Relaxed structures: Pm-3m TiRe(110) on Cmcm BaPdS2(110)

8 cells of TiRe(110) on 3 of BaPdS2(110), with [001] along [1-10]; the film is strained by +2.0% and −4.0% in the plane and +1.3% along its normal. The learned potential PET-MAD placed the film on the substrate, for up to three pairs of terminations. DFT then relaxed up to 6 Å on each side of the interface, with the rest of the substrate held and the rest of the film rigid, and the same atoms of each slab alone.

The interface (24 Ba, 24 Pd, 48 Re, 48 S and 48 Ti atoms), relaxed in r2SCAN+rVV10:
192
Lattice="0 6.3187 0 -16.8144 0 0 0 0 48" pbc="T T F"
S -12.611 4.353 6.907
S -7.006 4.353 6.907
S -1.401 4.353 6.907
Ba -12.608 1.13 7.117
Ba -7.003 1.13 7.117
Ba -1.399 1.13 7.117
S -15.41 6.271 7.938
S -9.805 6.271 7.938
S -4.2 6.271 7.938
Pd -16.803 4.503 8.784
Pd -14.016 4.508 8.788
Pd -11.199 4.503 8.784
Pd -8.411 4.508 8.788
Pd -5.594 4.503 8.784
Pd -2.806 4.508 8.788
S -12.608 2.796 9.656
S -7.004 2.796 9.656
S -1.399 2.796 9.656
S -15.412 4.587 10.736
S -9.807 4.587 10.736
S -4.203 4.587 10.736
Ba -15.41 1.384 10.839
Ba -9.806 1.384 10.839
Ba -4.201 1.384 10.839
Ba -12.611 4.122 12.544
Ba -7.006 4.122 12.544
Ba -1.401 4.122 12.544
S -12.611 0.945 12.634
S -7.006 0.945 12.634
S -1.401 0.945 12.634
S -15.413 2.681 13.737
S -9.808 2.681 13.737
S -4.204 2.681 13.737
Pd -14.012 0.95 14.543
Pd -11.21 0.95 14.543
Pd -8.407 0.95 14.543
Pd -5.605 0.95 14.543
Pd -2.802 0.95 14.543
Pd 0 0.95 14.543
S -12.611 5.538 15.35
S -7.006 5.538 15.35
S -1.401 5.538 15.35
S -15.413 0.955 16.453
S -9.808 0.955 16.453
S -4.204 0.955 16.453
Ba -15.413 4.097 16.543
Ba -9.808 4.097 16.543
Ba -4.204 4.097 16.543
Ba -12.611 0.487 18.264
Ba -7.006 0.487 18.264
Ba -1.401 0.487 18.264
S -12.611 3.629 18.354
S -7.006 3.629 18.354
S -1.401 3.629 18.354
S -15.413 5.365 19.457
S -9.808 5.365 19.457
S -4.204 5.365 19.457
Pd -14.012 3.634 20.264
Pd -11.21 3.634 20.264
Pd -8.407 3.634 20.264
Pd -5.605 3.634 20.264
Pd -2.802 3.634 20.264
Pd 0 3.634 20.264
S -12.611 1.904 21.07
S -7.006 1.904 21.07
S -1.401 1.904 21.07
S -15.413 3.639 22.173
S -9.808 3.639 22.173
S -4.204 3.639 22.173
Ba -15.413 0.463 22.263
Ba -9.808 0.463 22.263
Ba -4.204 0.463 22.263
Ba -1.555 3.245 23.755
Ba -12.385 3.3 23.92
Ba -7.112 3.083 23.961
S -7.164 6.19 24.23
S -12.119 6.315 24.218
S -1.299 6.306 24.392
S -14.922 2.101 25.263
S -9.683 2.944 25.598
S -4.524 2.71 25.672
Pd -2.626 1.163 25.985
Pd -16.75 0.931 26.177
Pd -12.931 1.091 26.197
Ba -9.72 6.04 26.235
Ba -5.182 5.819 26.505
Ba -16.479 4.187 26.918
Pd -5.561 2.775 27.947
Pd -9.607 2.841 28.006
Pd -14.105 5.955 28.065
S -11.829 1.26 28.225
S -12.111 4.399 28.232
S -7.514 1.17 28.337
S -3.036 1.178 28.345
S -2.794 4.387 28.325
S -16.047 1.186 28.404
Ti -9.643 1.19 30.046
Re -11.75 2.82 29.98
Re -3.345 2.793 29.984
Re -7.544 2.87 30.004
Re -7.53 5.874 30.019
Re -3.328 5.934 30.039
Re -11.775 5.977 29.955
Ti -5.436 1.196 30.053
Ti -1.224 1.186 30.119
Ti -13.861 1.272 30.105
Re -15.969 2.791 30.112
Ti -13.912 4.316 30.132
Ti -9.629 4.403 30.083
Ti -5.46 4.358 30.096
Re -15.969 5.882 30.109
Ti -1.192 4.357 30.197
Re -9.658 2.787 32.222
Re -5.444 2.779 32.236
Re -5.448 5.944 32.248
Re -9.653 5.952 32.236
Ti -15.959 1.204 32.338
Ti -11.743 1.218 32.311
Ti -7.552 1.204 32.267
Ti -3.362 1.205 32.333
Re -13.848 2.781 32.285
Re -1.251 2.771 32.295
Ti -11.756 4.381 32.307
Ti -7.554 4.357 32.307
Ti -3.352 4.361 32.337
Re -13.85 5.96 32.255
Re -1.258 5.954 32.303
Ti -15.954 4.367 32.371
Ti -13.844 1.209 34.513
Ti -9.647 1.207 34.492
Ti -5.462 1.206 34.499
Ti -1.252 1.206 34.521
Re -15.954 2.786 34.548
Re -11.743 2.792 34.519
Re -7.554 2.783 34.509
Re -3.358 2.787 34.53
Ti -13.845 4.367 34.511
Ti -9.648 4.367 34.489
Ti -5.461 4.365 34.498
Ti -1.252 4.365 34.521
Re -15.953 5.946 34.544
Re -11.747 5.946 34.517
Re -7.556 5.948 34.515
Re -3.361 5.943 34.534
Ti -15.957 1.207 36.74
Ti -11.754 1.207 36.74
Ti -7.55 1.207 36.74
Ti -3.347 1.207 36.74
Re -13.855 2.787 36.73
Re -9.652 2.787 36.73
Re -5.448 2.787 36.73
Re -1.244 2.787 36.73
Ti -15.957 4.367 36.74
Ti -11.754 4.367 36.74
Ti -7.55 4.367 36.74
Ti -3.347 4.367 36.74
Re -13.855 5.947 36.73
Re -9.652 5.947 36.73
Re -5.448 5.947 36.73
Re -1.244 5.947 36.73
Ti -13.858 1.208 38.921
Ti -9.655 1.208 38.921
Ti -5.451 1.208 38.921
Ti -1.247 1.208 38.921
Ti -13.858 4.367 38.921
Ti -9.655 4.367 38.921
Ti -5.451 4.367 38.921
Ti -1.247 4.367 38.921
Re -15.96 2.786 38.969
Re -11.757 2.786 38.969
Re -7.553 2.786 38.969
Re -3.35 2.786 38.969
Re -15.96 5.945 38.969
Re -11.757 5.945 38.969
Re -7.553 5.945 38.969
Re -3.35 5.945 38.969
Re -13.863 2.782 41.047
Re -9.66 2.782 41.047
Re -5.456 2.782 41.047
Re -1.253 2.782 41.047
Re -13.863 5.942 41.047
Re -9.66 5.942 41.047
Re -5.456 5.942 41.047
Re -1.253 5.942 41.047
Ti -15.961 1.203 41.158
Ti -11.758 1.203 41.158
Ti -7.554 1.203 41.158
Ti -3.35 1.203 41.158
Ti -15.961 4.363 41.158
Ti -11.758 4.363 41.158
Ti -7.554 4.363 41.158
Ti -3.35 4.363 41.158

The strained slab of Pm-3m TiRe(110) alone (48 Re and 48 Ti atoms), relaxed in r2SCAN+rVV10:
96
Lattice="0 6.3187 0 -16.8144 0 0 0 0 25.6" pbc="T T F"
Ti -13.818 1.192 7.298
Ti -9.624 1.19 7.298
Ti -5.41 1.191 7.298
Ti -1.216 1.191 7.298
Re -15.925 2.764 7.28
Re -11.721 2.779 7.279
Re -7.518 2.763 7.28
Re -3.314 2.778 7.279
Ti -5.42 4.35 7.298
Ti -13.827 4.351 7.298
Ti -9.614 4.351 7.298
Ti -1.207 4.351 7.298
Re -15.925 5.938 7.279
Re -11.721 5.923 7.28
Re -7.518 5.938 7.279
Re -3.314 5.923 7.28
Ti -15.925 1.193 9.473
Ti -11.721 1.193 9.474
Ti -7.518 1.192 9.473
Ti -3.314 1.193 9.474
Re -13.823 2.772 9.463
Re -9.619 2.772 9.463
Re -5.415 2.772 9.463
Re -1.212 2.772 9.463
Ti -15.925 4.352 9.474
Ti -11.721 4.352 9.473
Ti -7.517 4.352 9.474
Ti -3.314 4.352 9.473
Re -13.823 5.932 9.463
Re -9.619 5.931 9.463
Re -5.415 5.931 9.463
Re -1.212 5.932 9.463
Ti -13.822 1.193 11.699
Ti -9.62 1.193 11.699
Ti -5.415 1.193 11.699
Ti -1.213 1.193 11.699
Re -15.925 2.772 11.69
Re -11.721 2.773 11.69
Re -7.518 2.772 11.69
Re -3.314 2.773 11.69
Ti -13.823 4.353 11.699
Ti -9.619 4.353 11.699
Ti -5.416 4.353 11.699
Ti -1.212 4.353 11.699
Re -15.925 5.933 11.69
Re -11.721 5.931 11.69
Re -7.518 5.933 11.69
Re -3.314 5.931 11.69
Ti -15.925 1.193 13.911
Ti -11.721 1.193 13.911
Ti -7.518 1.193 13.911
Ti -3.314 1.193 13.911
Re -13.823 2.773 13.9
Re -9.619 2.773 13.9
Re -5.415 2.773 13.9
Re -1.212 2.773 13.9
Ti -15.925 4.353 13.911
Ti -11.721 4.353 13.911
Ti -7.518 4.353 13.911
Ti -3.314 4.353 13.911
Re -13.823 5.933 13.9
Re -9.619 5.933 13.9
Re -5.415 5.933 13.9
Re -1.212 5.933 13.9
Ti -13.825 1.194 16.091
Ti -9.622 1.194 16.091
Ti -5.418 1.194 16.091
Ti -1.215 1.194 16.091
Re -15.928 2.772 16.139
Re -11.724 2.772 16.139
Re -7.521 2.772 16.139
Re -3.317 2.772 16.139
Ti -13.825 4.353 16.091
Ti -9.622 4.353 16.091
Ti -5.418 4.353 16.091
Ti -1.215 4.353 16.091
Re -15.928 5.931 16.139
Re -11.724 5.931 16.139
Re -7.521 5.931 16.139
Re -3.317 5.931 16.139
Re -13.831 2.768 18.218
Re -9.627 2.768 18.218
Re -5.424 2.768 18.218
Re -1.22 2.768 18.218
Re -13.831 5.928 18.218
Re -9.627 5.928 18.218
Re -5.424 5.928 18.218
Re -1.22 5.928 18.218
Ti -15.929 1.189 18.328
Ti -11.725 1.189 18.328
Ti -7.521 1.189 18.328
Ti -3.318 1.189 18.328
Ti -15.929 4.349 18.328
Ti -11.725 4.349 18.328
Ti -7.521 4.349 18.328
Ti -3.318 4.349 18.328
